Relaxed surfaces of C4K3S (P3m1)

Miller indices refer to the conventional cell with roughly a = 5.0 Å, c = 36.1 Å. A slab's termination, or an adsorbate's site, needn't be the most stable one. Unless it was free, the lattice is the bulk crystal's, which may come from another functional.

A (0001) slab (16 C, 12 K and 4 S atoms), relaxed in r2SCAN+rVV10 with the first 20 atoms held:
32
Lattice="4.9611 0 0 -2.4805 4.2964 0 0 0 48.8296" pbc="T T F"
C 2.481 1.432 13.049
C 0 2.864 13.049
C 1.241 0.716 13.061
C 3.72 0.716 13.061
C 0 1.433 13.061
C 2.481 2.864 13.061
C -1.24 3.58 13.061
C 1.24 3.58 13.061
K 0 0 15.787
K 0 2.864 19.488
K 2.481 1.432 23.029
K 0 2.864 25.456
S 2.481 1.432 26.429
K 0 0 27.717
K 2.481 1.432 29.797
S 0 0 30.883
K 0 2.864 32.163
K 0 0 34.243
S 0 2.864 35.327
K 2.481 1.432 36.609
C 1.241 0.716 7.761
C 3.721 0.716 7.761
C 0 1.432 7.761
C 2.481 1.432 7.778
C 0 2.864 7.779
C 2.481 2.864 7.761
C -1.24 3.58 7.761
C 1.24 3.58 7.761
K 0 0 10.432
K 0 2.864 38.655
S 2.481 1.432 39.817
K 0 0 41.06
